Relaxed structures: Pm-3m Ni3Ge(100) on Pm-3m SrTiO3(100)

5 cells of Ni3Ge(100) on 4 of SrTiO3(100), with [02-1] along [010]; the film is strained by −0.9% and −0.9% in the plane and +1.0% along its normal. The learned potential PET-MAD placed the film on the substrate, for up to three pairs of terminations. DFT then relaxed up to 6 Å on each side of the interface, with the rest of the substrate held and the rest of the film rigid, and the same atoms of each slab alone.

The interface (20 Ge, 60 Ni, 60 O, 20 Sr and 20 Ti atoms), relaxed in r2SCAN+rVV10:
180
Lattice="7.804 0 0 0 7.804 0 0 0 46.08" pbc="T T F"
O 1.948 1.948 7.105
O 5.85 1.948 7.105
O 1.948 5.85 7.105
O 5.85 5.85 7.105
Sr 0.004 0.002 7.314
Sr 3.906 0.002 7.314
Sr 0.004 3.904 7.314
Sr 3.906 3.904 7.314
Ti 1.952 1.952 9.006
Ti 5.854 1.952 9.006
Ti 1.952 5.854 9.006
Ti 5.854 5.854 9.006
O 3.901 1.949 9.051
O 7.803 1.949 9.051
O 1.95 3.9 9.05
O 5.852 3.9 9.05
O 3.901 5.851 9.051
O 7.803 5.851 9.051
O 1.95 7.802 9.05
O 5.852 7.802 9.05
O 1.95 1.949 11.017
O 5.852 1.949 11.017
O 1.95 5.851 11.017
O 5.852 5.851 11.017
Sr 0.002 0.001 11.059
Sr 3.904 0.001 11.059
Sr 0.002 3.903 11.059
Sr 3.904 3.903 11.059
O 1.951 0 12.952
O 5.853 0 12.952
O 0 1.951 12.952
Ti 1.951 1.951 12.952
O 3.902 1.951 12.952
Ti 5.853 1.951 12.952
O 1.951 3.902 12.952
O 5.853 3.902 12.952
O 0 5.853 12.952
Ti 1.951 5.853 12.952
O 3.902 5.853 12.952
Ti 5.853 5.853 12.952
Sr 0 0 14.903
Sr 3.902 0 14.903
O 1.951 1.951 14.903
O 5.853 1.951 14.903
Sr 0 3.902 14.903
Sr 3.902 3.902 14.903
O 1.951 5.853 14.903
O 5.853 5.853 14.903
O 1.951 0 16.854
O 5.853 0 16.854
O 0 1.951 16.854
Ti 1.951 1.951 16.854
O 3.902 1.951 16.854
Ti 5.853 1.951 16.854
O 1.951 3.902 16.854
O 5.853 3.902 16.854
O 0 5.853 16.854
Ti 1.951 5.853 16.854
O 3.902 5.853 16.854
Ti 5.853 5.853 16.854
Sr 0 0 18.805
Sr 3.902 0 18.805
O 1.951 1.951 18.805
O 5.853 1.951 18.805
Sr 0 3.902 18.805
Sr 3.902 3.902 18.805
O 1.951 5.853 18.805
O 5.853 5.853 18.805
O 0.002 1.877 20.749
O 3.902 2.026 20.749
Ti 5.851 1.952 20.744
O 5.928 3.903 20.749
Ti 1.95 5.853 20.732
O 5.779 7.803 20.748
Ti 1.949 1.951 20.761
O 1.877 3.904 20.753
O 3.901 5.778 20.753
O 0.003 5.928 20.753
Ti 5.851 5.854 20.762
O 2.027 7.802 20.754
Sr 3.91 0.008 22.679
Sr 7.797 0.009 22.679
O 1.952 1.952 22.718
O 5.854 1.951 22.69
Sr 3.908 3.894 22.679
Sr 7.795 3.896 22.679
O 1.952 5.853 22.706
O 5.854 5.854 22.718
Ti 5.854 1.952 24.628
Ti 1.951 5.854 24.595
O 3.9 1.603 24.654
Ti 1.952 1.952 24.694
O 0.004 2.301 24.654
O 2.314 3.912 24.672
O 5.506 3.906 24.653
O 0.01 5.492 24.671
Ti 5.853 5.854 24.694
O 3.893 6.217 24.671
O 1.59 7.796 24.67
O 6.203 7.802 24.655
Ni 6.493 0.296 26.548
Ni 4.197 1.315 26.547
Ni 7.511 2.592 26.547
Ni 5.216 3.611 26.547
Ni 2.737 4.193 26.519
Ni 0.289 5.071 26.519
Ni 3.615 6.64 26.519
Ni 1.169 7.519 26.519
Ni 1.952 1.954 27.075
Ni 5.854 5.856 27.075
Ge 1.953 5.856 28.208
Ni 2.777 0.23 28.416
Ge 0.289 1.139 28.407
Ni 5.855 1.954 28.361
Ge 3.617 2.768 28.407
Ni 1.127 3.678 28.416
Ge 6.668 4.191 28.407
Ni 4.131 5.031 28.416
Ni 7.578 6.68 28.416
Ge 5.04 7.52 28.407
Ni 1.953 1.954 30.054
Ni 5.855 5.856 30.054
Ni 6.624 0.382 30.187
Ni 4.282 1.185 30.187
Ni 7.427 2.723 30.187
Ni 5.086 3.526 30.187
Ni 2.71 4.287 30.214
Ni 0.384 5.098 30.215
Ni 3.521 6.614 30.214
Ni 1.195 7.425 30.214
Ni 2.733 0.393 31.955
Ge 0.392 1.174 31.955
Ni 5.855 1.954 31.955
Ge 3.514 2.734 31.955
Ni 1.172 3.515 31.955
Ge 6.635 4.295 31.955
Ni 4.294 5.076 31.955
Ge 1.953 5.856 31.955
Ni 7.415 6.636 31.955
Ge 5.074 7.417 31.955
Ni 6.635 0.393 33.735
Ni 4.294 1.174 33.735
Ni 1.953 1.954 33.735
Ni 7.415 2.734 33.735
Ni 5.074 3.515 33.735
Ni 2.733 4.295 33.735
Ni 0.392 5.076 33.735
Ni 5.855 5.856 33.735
Ni 3.514 6.636 33.735
Ni 1.172 7.417 33.735
Ni 2.732 0.393 35.506
Ge 0.393 1.173 35.488
Ni 5.854 1.954 35.506
Ge 3.514 2.734 35.488
Ni 1.172 3.515 35.506
Ge 6.636 4.294 35.488
Ni 4.293 5.076 35.506
Ge 1.953 5.855 35.488
Ni 7.415 6.637 35.506
Ge 5.075 7.416 35.488
Ni 6.636 0.395 37.28
Ni 4.294 1.174 37.281
Ni 1.954 1.956 37.28
Ni 7.416 2.735 37.281
Ni 5.075 3.516 37.28
Ni 2.734 4.295 37.281
Ni 0.393 5.077 37.28
Ni 5.855 5.856 37.281
Ni 3.514 6.638 37.28
Ni 1.173 7.417 37.281
Ni 2.736 0.394 39.018
Ge 0.394 1.173 39.008
Ni 5.857 1.955 39.018
Ge 3.516 2.734 39.008
Ni 1.175 3.515 39.018
Ge 6.637 4.295 39.008
Ni 4.297 5.076 39.018
Ge 1.955 5.856 39.008
Ni 7.418 6.637 39.018
Ge 5.077 7.417 39.008

The strained slab of Pm-3m Ni3Ge(100) alone (20 Ge and 60 Ni atoms), relaxed in r2SCAN+rVV10:
80
Lattice="7.804 0 0 0 7.804 0 0 0 25.6" pbc="T T F"
Ni 6.637 0.395 6.636
Ni 4.295 1.175 6.636
Ni 1.953 1.954 6.636
Ni 7.417 2.736 6.636
Ni 5.077 3.516 6.636
Ni 2.735 4.295 6.636
Ni 0.394 5.076 6.636
Ni 5.857 5.857 6.636
Ni 3.515 6.637 6.636
Ni 1.173 7.416 6.636
Ge 0.393 1.174 8.315
Ge 3.515 2.735 8.314
Ge 6.637 4.296 8.315
Ge 1.954 5.856 8.315
Ge 5.076 7.418 8.314
Ni 2.734 0.394 8.351
Ni 5.856 1.955 8.351
Ni 1.174 3.515 8.351
Ni 4.296 5.077 8.351
Ni 7.417 6.637 8.351
Ni 6.636 0.394 10.109
Ni 4.295 1.174 10.109
Ni 1.954 1.955 10.11
Ni 7.417 2.735 10.109
Ni 5.075 3.515 10.109
Ni 2.735 4.296 10.109
Ni 0.393 5.076 10.109
Ni 5.856 5.857 10.11
Ni 3.515 6.637 10.109
Ni 1.173 7.418 10.109
Ni 2.734 0.394 11.885
Ge 0.393 1.174 11.885
Ni 5.856 1.954 11.885
Ge 3.515 2.735 11.885
Ni 1.174 3.515 11.885
Ge 6.636 4.296 11.885
Ni 4.295 5.076 11.885
Ge 1.954 5.856 11.885
Ni 7.417 6.637 11.885
Ge 5.075 7.417 11.885
Ni 6.636 0.394 13.664
Ni 4.295 1.174 13.664
Ni 1.954 1.954 13.664
Ni 7.417 2.735 13.664
Ni 5.075 3.515 13.664
Ni 2.734 4.296 13.664
Ni 0.393 5.076 13.664
Ni 5.856 5.856 13.664
Ni 3.515 6.637 13.664
Ni 1.174 7.417 13.664
Ni 2.734 0.394 15.436
Ge 0.394 1.173 15.417
Ni 5.855 1.955 15.436
Ge 3.515 2.734 15.417
Ni 1.173 3.515 15.436
Ge 6.637 4.295 15.417
Ni 4.295 5.076 15.436
Ge 1.955 5.856 15.417
Ni 7.416 6.637 15.436
Ge 5.076 7.416 15.417
Ni 6.637 0.395 17.209
Ni 4.296 1.174 17.21
Ni 1.955 1.956 17.209
Ni 7.417 2.735 17.21
Ni 5.077 3.517 17.209
Ni 2.735 4.296 17.21
Ni 0.394 5.077 17.209
Ni 5.856 5.857 17.21
Ni 3.516 6.638 17.209
Ni 1.174 7.417 17.21
Ni 2.737 0.394 18.947
Ge 0.395 1.174 18.937
Ni 5.859 1.955 18.947
Ge 3.517 2.735 18.937
Ni 1.176 3.516 18.947
Ge 6.639 4.295 18.937
Ni 4.298 5.077 18.947
Ge 1.956 5.856 18.937
Ni 7.419 6.637 18.947
Ge 5.078 7.417 18.937

The interface (20 Ge, 60 Ni, 60 O, 20 Sr and 20 Ti atoms), relaxed in r2SCAN+rVV10:
180
Lattice="7.804 0 0 0 7.804 0 0 0 46.08" pbc="T T F"
O 1.989 0.035 6.986
O 5.891 0.035 6.986
O 0.046 1.979 6.992
O 3.948 1.979 6.992
O 1.989 3.937 6.986
O 5.891 3.937 6.986
O 0.046 5.881 6.992
O 3.948 5.881 6.992
Ti 1.89 1.905 7.08
Ti 5.792 1.905 7.08
Ti 1.89 5.806 7.08
Ti 5.792 5.806 7.08
Sr 3.867 3.886 8.82
Sr 7.769 3.886 8.82
Sr 3.867 7.787 8.82
Sr 7.769 7.787 8.82
O 1.97 1.957 8.92
O 5.872 1.957 8.92
O 1.97 5.859 8.92
O 5.872 5.859 8.92
O 1.979 0.001 10.871
O 5.881 0.001 10.871
Ti 1.908 1.948 10.888
Ti 5.81 1.948 10.888
O 0.022 1.952 10.871
O 3.924 1.952 10.871
O 1.979 3.902 10.871
O 5.881 3.902 10.871
Ti 1.908 5.85 10.888
Ti 5.81 5.85 10.888
O 0.022 5.854 10.871
O 3.924 5.854 10.871
Sr 0 0 12.81
Sr 3.902 0 12.81
O 1.951 1.951 12.81
O 5.853 1.951 12.81
Sr 0 3.902 12.81
Sr 3.902 3.902 12.81
O 1.951 5.853 12.81
O 5.853 5.853 12.81
O 1.951 0 14.761
O 5.853 0 14.761
O 0 1.951 14.761
Ti 1.951 1.951 14.761
O 3.902 1.951 14.761
Ti 5.853 1.951 14.761
O 1.951 3.902 14.761
O 5.853 3.902 14.761
O 0 5.853 14.761
Ti 1.951 5.853 14.761
O 3.902 5.853 14.761
Ti 5.853 5.853 14.761
Sr 0 0 16.712
Sr 3.902 0 16.712
O 1.951 1.951 16.712
O 5.853 1.951 16.712
Sr 0 3.902 16.712
Sr 3.902 3.902 16.712
O 1.951 5.853 16.712
O 5.853 5.853 16.712
O 1.951 0 18.663
O 5.853 0 18.663
O 0 1.951 18.663
Ti 1.951 1.951 18.663
O 3.902 1.951 18.663
Ti 5.853 1.951 18.663
O 1.951 3.902 18.663
O 5.853 3.902 18.663
O 0 5.853 18.663
Ti 1.951 5.853 18.663
O 3.902 5.853 18.663
Ti 5.853 5.853 18.663
Sr 3.893 0.008 20.57
O 1.97 1.911 20.609
O 5.834 1.99 20.609
Sr 3.91 3.894 20.57
Sr 7.796 3.904 20.57
O 5.868 5.806 20.606
O 1.936 5.9 20.606
Sr 0.008 7.802 20.57
O 1.951 3.907 22.438
O 5.853 7.799 22.438
O 0 1.951 22.502
O 3.902 5.853 22.5
O 1.952 0.004 22.631
Ti 5.866 1.931 22.586
Ti 1.936 1.971 22.588
O 3.902 1.951 22.592
O 5.851 3.897 22.63
Ti 1.963 5.835 22.574
O 0 5.853 22.571
Ti 5.84 5.871 22.573
Sr 3.901 0.013 24.281
Sr 3.902 3.889 24.281
Sr 7.795 3.94 24.282
Sr 0.007 7.766 24.282
O 5.941 1.747 24.53
O 1.863 2.155 24.532
O 2.024 5.684 24.523
O 5.779 6.021 24.523
Ni 6.194 1.37 26.439
Ni 1.604 2.544 26.444
Ni 2.279 5.299 26.432
Ni 5.516 6.398 26.433
Ni 3.898 1.946 26.877
Ni 7.802 5.855 26.942
Ni 0.773 0.338 26.973
Ni 7.028 3.568 26.974
Ni 4.711 4.232 26.958
Ni 3.086 7.464 26.957
Ni 0.965 4.202 28.433
Ni 6.836 7.505 28.433
Ge 4.664 0.372 28.465
Ge 7.803 1.952 28.478
Ge 3.134 3.524 28.467
Ni 3.9 5.85 28.496
Ni 2.307 1.287 28.557
Ni 5.493 2.607 28.556
Ge 6.236 5.128 28.556
Ge 1.563 6.577 28.557
Ni 0.76 0.375 30.246
Ni 7.039 3.524 30.245
Ni 7.802 5.851 30.227
Ni 6.253 1.169 30.333
Ni 3.9 1.949 30.303
Ni 1.547 2.73 30.332
Ni 4.688 4.272 30.264
Ni 2.354 5.067 30.299
Ni 5.446 6.636 30.299
Ni 3.111 7.43 30.264
Ge 4.68 0.389 32.064
Ni 2.339 1.169 32.064
Ge 7.802 1.949 32.064
Ni 5.461 2.73 32.064
Ge 3.119 3.51 32.064
Ni 0.778 4.29 32.064
Ge 6.241 5.071 32.064
Ni 3.9 5.851 32.064
Ge 1.559 6.632 32.064
Ni 7.021 7.412 32.064
Ni 0.778 0.389 33.843
Ni 6.241 1.169 33.843
Ni 3.9 1.949 33.843
Ni 1.559 2.73 33.843
Ni 7.021 3.51 33.843
Ni 4.68 4.29 33.843
Ni 2.339 5.071 33.843
Ni 7.802 5.851 33.843
Ni 5.461 6.632 33.843
Ni 3.119 7.412 33.843
Ge 4.681 0.388 35.597
Ni 2.338 1.169 35.615
Ge 7.802 1.948 35.597
Ni 5.46 2.73 35.615
Ge 3.12 3.509 35.597
Ni 0.778 4.291 35.615
Ge 6.242 5.07 35.597
Ni 3.899 5.851 35.615
Ge 1.559 6.631 35.597
Ni 7.021 7.412 35.615
Ni 0.779 0.389 37.389
Ni 6.242 1.17 37.388
Ni 3.9 1.95 37.389
Ni 1.56 2.731 37.388
Ni 7.022 3.51 37.389
Ni 4.681 4.292 37.388
Ni 2.34 5.071 37.389
Ni 7.803 5.853 37.388
Ni 5.461 6.632 37.389
Ni 3.12 7.414 37.388
Ge 4.683 0.388 39.117
Ni 2.342 1.17 39.127
Ge 0 1.949 39.117
Ni 5.463 2.73 39.127
Ge 3.122 3.51 39.117
Ni 0.781 4.291 39.127
Ge 6.243 5.071 39.117
Ni 3.902 5.852 39.127
Ge 1.561 6.632 39.117
Ni 7.024 7.413 39.127

The interface (20 Ge, 60 Ni, 60 O, 20 Sr and 20 Ti atoms), relaxed in r2SCAN+rVV10:
180
Lattice="7.804 0 0 0 7.804 0 0 0 46.08" pbc="T T F"
O 1.948 1.948 6.906
O 5.85 1.948 6.906
O 1.948 5.85 6.906
O 5.85 5.85 6.906
Sr 0.004 0.002 7.114
Sr 3.906 0.002 7.114
Sr 0.004 3.904 7.114
Sr 3.906 3.904 7.114
Ti 1.952 1.952 8.806
Ti 5.854 1.952 8.806
Ti 1.952 5.854 8.806
Ti 5.854 5.854 8.806
O 3.901 1.949 8.852
O 7.803 1.949 8.852
O 1.95 3.9 8.851
O 5.852 3.9 8.851
O 3.901 5.851 8.852
O 7.803 5.851 8.852
O 1.95 7.802 8.851
O 5.852 7.802 8.851
O 1.95 1.949 10.817
O 5.852 1.949 10.817
O 1.95 5.851 10.817
O 5.852 5.851 10.817
Sr 0.002 0.001 10.86
Sr 3.904 0.001 10.86
Sr 0.002 3.903 10.86
Sr 3.904 3.903 10.86
O 1.951 0 12.752
O 5.853 0 12.752
O 0 1.951 12.752
Ti 1.951 1.951 12.752
O 3.902 1.951 12.752
Ti 5.853 1.951 12.752
O 1.951 3.902 12.752
O 5.853 3.902 12.752
O 0 5.853 12.752
Ti 1.951 5.853 12.752
O 3.902 5.853 12.752
Ti 5.853 5.853 12.752
Sr 0 0 14.703
Sr 3.902 0 14.703
O 1.951 1.951 14.703
O 5.853 1.951 14.703
Sr 0 3.902 14.703
Sr 3.902 3.902 14.703
O 1.951 5.853 14.703
O 5.853 5.853 14.703
O 1.951 0 16.654
O 5.853 0 16.654
O 0 1.951 16.654
Ti 1.951 1.951 16.654
O 3.902 1.951 16.654
Ti 5.853 1.951 16.654
O 1.951 3.902 16.654
O 5.853 3.902 16.654
O 0 5.853 16.654
Ti 1.951 5.853 16.654
O 3.902 5.853 16.654
Ti 5.853 5.853 16.654
Sr 0 0 18.605
Sr 3.902 0 18.605
O 1.951 1.951 18.605
O 5.853 1.951 18.605
Sr 0 3.902 18.605
Sr 3.902 3.902 18.605
O 1.951 5.853 18.605
O 5.853 5.853 18.605
O 5.758 0.019 20.51
Ti 1.94 1.945 20.537
Ti 5.843 1.932 20.546
Ti 1.93 5.845 20.545
O 0.02 5.952 20.515
O 2.051 0.015 20.581
O 0.013 1.861 20.576
O 3.894 2.052 20.577
O 1.86 3.895 20.571
O 5.948 3.903 20.563
O 3.903 5.764 20.556
Ti 5.84 5.842 20.558
Sr 3.929 0.001 22.503
O 5.859 1.92 22.509
Sr 3.863 3.925 22.51
Sr 7.734 3.887 22.524
O 1.947 5.85 22.507
O 5.93 5.941 22.453
Sr 7.799 7.745 22.522
O 1.956 1.967 22.617
O 5.636 3.921 24.252
O 3.929 6.088 24.277
O 6.145 0.05 24.397
Ti 5.859 1.881 24.414
O 0.057 5.596 24.361
Ti 1.888 5.832 24.41
Ti 5.752 5.765 24.427
Ti 1.939 1.948 24.492
O 1.633 0.003 24.606
O 3.928 1.627 24.61
O 0.006 2.315 24.616
O 2.317 3.924 24.623
Ni 4.238 1.362 26.58
Ni 7.461 2.56 26.576
Ni 2.565 4.27 26.583
Ni 1.366 7.487 26.574
Ge 6.624 0.285 26.836
Ge 5.108 3.606 26.886
Ge 0.293 5.103 26.857
Ni 5.853 5.851 26.946
Ge 3.615 6.623 26.874
Ge 1.96 1.972 27.152
Ni 5.866 1.954 28.494
Ni 1.959 5.866 28.495
Ni 2.783 0.375 28.594
Ni 0.37 1.138 28.586
Ni 3.551 2.786 28.598
Ni 1.135 3.556 28.591
Ni 6.64 4.259 28.611
Ni 4.256 5.086 28.612
Ni 7.467 6.642 28.586
Ni 5.087 7.469 28.594
Ni 4.314 1.203 30.348
Ni 7.416 2.72 30.349
Ni 5.865 5.869 30.324
Ni 1.2 7.416 30.345
Ge 6.638 0.405 30.401
Ge 1.96 1.963 30.386
Ge 5.09 3.519 30.406
Ni 2.718 4.314 30.351
Ge 0.404 5.093 30.404
Ge 3.518 6.64 30.403
Ni 2.741 0.402 32.142
Ni 0.4 1.183 32.142
Ni 5.863 1.963 32.142
Ni 3.522 2.743 32.142
Ni 1.181 3.524 32.142
Ni 6.643 4.304 32.142
Ni 4.302 5.085 32.142
Ni 1.961 5.865 32.142
Ni 7.424 6.645 32.142
Ni 5.082 7.426 32.142
Ge 6.643 0.402 33.921
Ni 4.302 1.183 33.921
Ge 1.961 1.963 33.921
Ni 7.424 2.743 33.921
Ge 5.082 3.524 33.921
Ni 2.741 4.304 33.921
Ge 0.4 5.085 33.921
Ni 5.863 5.865 33.921
Ge 3.522 6.645 33.921
Ni 1.181 7.426 33.921
Ni 2.74 0.404 35.691
Ni 0.398 1.184 35.689
Ni 5.861 1.965 35.691
Ni 3.52 2.744 35.689
Ni 1.179 3.526 35.691
Ni 6.641 4.305 35.689
Ni 4.301 5.086 35.691
Ni 1.959 5.866 35.689
Ni 7.422 6.647 35.691
Ni 5.08 7.427 35.689
Ge 6.643 0.403 37.466
Ni 4.303 1.185 37.461
Ge 1.961 1.963 37.466
Ni 7.425 2.745 37.461
Ge 5.082 3.524 37.466
Ni 2.742 4.306 37.461
Ge 0.4 5.085 37.466
Ni 5.864 5.867 37.461
Ge 3.521 6.646 37.466
Ni 1.182 7.428 37.461
Ni 2.744 0.403 39.15
Ni 5.866 1.964 39.15
Ni 1.183 3.525 39.15
Ni 4.305 5.085 39.15
Ni 7.426 6.646 39.15
Ni 0.4 1.183 39.15
Ni 3.522 2.744 39.15
Ni 6.644 4.304 39.15
Ni 1.961 5.865 39.15
Ni 5.083 7.426 39.15

The strained slab of Pm-3m Ni3Ge(100) alone (20 Ge and 60 Ni atoms), relaxed in r2SCAN+rVV10:
80
Lattice="7.804 0 0 0 7.804 0 0 0 25.6" pbc="T T F"
Ge 6.654 0.418 6.64
Ni 4.312 1.199 6.603
Ge 1.971 1.979 6.64
Ni 7.434 2.76 6.603
Ge 5.093 3.54 6.64
Ni 2.751 4.32 6.603
Ge 0.41 5.101 6.64
Ni 5.873 5.881 6.603
Ge 3.532 6.662 6.64
Ni 1.19 7.442 6.603
Ni 2.751 0.418 8.374
Ni 0.41 1.199 8.374
Ni 5.873 1.979 8.374
Ni 3.531 2.76 8.374
Ni 1.19 3.54 8.374
Ni 6.653 4.321 8.374
Ni 4.312 5.101 8.374
Ni 1.971 5.881 8.374
Ni 7.433 6.662 8.374
Ni 5.092 7.442 8.374
Ni 4.312 1.199 10.148
Ni 7.433 2.76 10.148
Ni 2.751 4.32 10.148
Ni 5.872 5.881 10.148
Ni 1.19 7.442 10.148
Ge 6.653 0.418 10.181
Ge 1.971 1.979 10.181
Ge 5.092 3.54 10.181
Ge 0.41 5.101 10.181
Ge 3.531 6.662 10.181
Ni 2.751 0.418 11.938
Ni 0.409 1.199 11.938
Ni 5.872 1.979 11.938
Ni 3.531 2.76 11.938
Ni 1.19 3.54 11.938
Ni 6.652 4.32 11.938
Ni 4.311 5.101 11.938
Ni 1.97 5.881 11.938
Ni 7.433 6.662 11.938
Ni 5.092 7.442 11.938
Ge 6.652 0.418 13.717
Ni 4.311 1.199 13.717
Ge 1.97 1.979 13.717
Ni 7.433 2.76 13.717
Ge 5.092 3.54 13.717
Ni 2.751 4.32 13.717
Ge 0.409 5.101 13.717
Ni 5.872 5.881 13.717
Ge 3.531 6.662 13.717
Ni 1.19 7.442 13.717
Ni 2.749 0.42 15.486
Ni 0.407 1.2 15.485
Ni 5.871 1.981 15.486
Ni 3.529 2.76 15.485
Ni 1.188 3.542 15.486
Ni 6.65 4.321 15.485
Ni 4.31 5.102 15.486
Ni 1.968 5.882 15.485
Ni 7.431 6.663 15.486
Ni 5.09 7.443 15.485
Ge 6.652 0.419 17.261
Ni 4.312 1.201 17.256
Ge 1.97 1.979 17.261
Ni 7.434 2.761 17.256
Ge 5.091 3.54 17.261
Ni 2.752 4.322 17.256
Ge 0.409 5.101 17.261
Ni 5.873 5.883 17.256
Ge 3.53 6.662 17.261
Ni 1.191 7.444 17.256
Ni 2.753 0.419 18.945
Ni 0.41 1.199 18.945
Ni 5.875 1.98 18.945
Ni 3.531 2.76 18.945
Ni 1.192 3.541 18.945
Ni 6.653 4.321 18.945
Ni 4.314 5.102 18.945
Ni 1.97 5.881 18.945
Ni 7.436 6.662 18.945
Ni 5.092 7.442 18.945
